Relaxed point defects in Ni2TiO4 (Fd-3m)

Each is one defect in a periodic cell, named by the atoms that it adds and removes. Nearby atoms may have rearranged, and its site needn't be the most stable one. Unless it was free, the lattice is the bulk crystal's, which may come from another functional.

One Ni vacancy (Ni23O48Ti12, net moment 44 μB), relaxed in r2SCAN+U:
83
Lattice="8.352 4.176 -4.176 4.176 -8.352 -4.176 -16.7039 20.8799 4.176" pbc="T T T"
O 8.369 0.024 -6.297
O 8.317 -4.205 -6.23
O 6.284 2.111 -6.248
Ti 7.308 -1.025 -5.218
Ti 3.152 3.135 -5.219
Ni 2.081 -2.086 -4.173
O 4.153 -2.079 -4.202
O 2.127 -0.036 -4.217
Ni 4.179 -0.001 -4.185
O 6.228 0.029 -4.161
O 4.203 2.055 -4.158
Ni 6.298 2.128 -4.161
O 6.121 4.147 -4.213
O 2.081 4.198 -4.159
Ni 2.085 6.27 -4.184
O 4.14 6.309 -4.22
O 2.122 8.34 -4.207
O -0.015 10.477 -4.208
O -2.049 12.496 -4.219
O 4.207 -6.124 -4.141
O 0.034 6.229 -4.145
Ti 1.041 1.04 -3.152
Ti 5.202 5.22 -3.139
Ti 1.049 9.404 -3.146
Ti -3.138 13.56 -3.14
O -0.031 -0.03 -2.231
Ni 2.086 -4.175 -2.09
O 2.048 -2.117 -2.109
Ni 0.015 -2.047 -2.052
Ni -2.049 0.018 -2.051
O -2.117 2.053 -2.11
O 2.113 2.111 -2.055
Ni 4.174 2.089 -2.09
O -4.203 4.158 -2.056
O 0.033 4.208 -2.123
Ni 2.088 4.172 -2.086
O -2.077 6.277 -2.075
Ni 0 6.263 -2.092
O 2.078 6.252 -2.107
O -0.016 8.332 -2.085
O -4.164 8.374 -2.094
Ni -2.09 8.353 -2.09
Ni -4.18 10.443 -2.087
O -2.103 10.43 -2.105
O -6.257 10.455 -2.072
Ni -6.267 12.534 -2.094
O -4.213 12.498 -2.057
O 0.023 12.549 -2.123
O -6.292 14.596 -2.125
O -2.062 14.655 -2.07
Ni -2.13 16.689 -2.128
O -6.228 18.823 -2.07
Ni -4.194 18.754 -2.128
O -4.148 16.737 -1.95
Ti -1.042 3.146 -1.04
Ti -5.229 7.303 -1.033
Ti -9.383 11.487 -1.04
Ti -5.221 15.666 -1.028
Ni -4.184 4.183 -0.002
O -2.131 4.21 0.039
O -4.164 6.228 0.029
Ni -8.348 8.348 -0.002
O -6.301 8.366 0.027
O -8.319 10.399 0.04
Ni -6.264 10.436 0.004
O -4.214 10.478 -0.035
O -6.26 12.509 -0.021
Ni -4.178 12.529 -0.002
O -10.302 12.56 0.033
Ni -10.478 14.579 -0.019
O -8.381 14.651 -0.021
O -10.408 16.678 -0.018
Ni -8.359 16.707 0.005
O -6.306 16.742 0.037
O -8.333 18.785 0.023
Ni -6.261 18.792 -0.007
O -8.387 22.831 -0.039
Ti -7.331 13.572 1.039
Ti -11.488 17.731 1.038
Ni -8.354 10.441 2.086
O -10.463 14.595 2.069
O -12.549 16.682 2.118
O -12.497 20.911 2.051
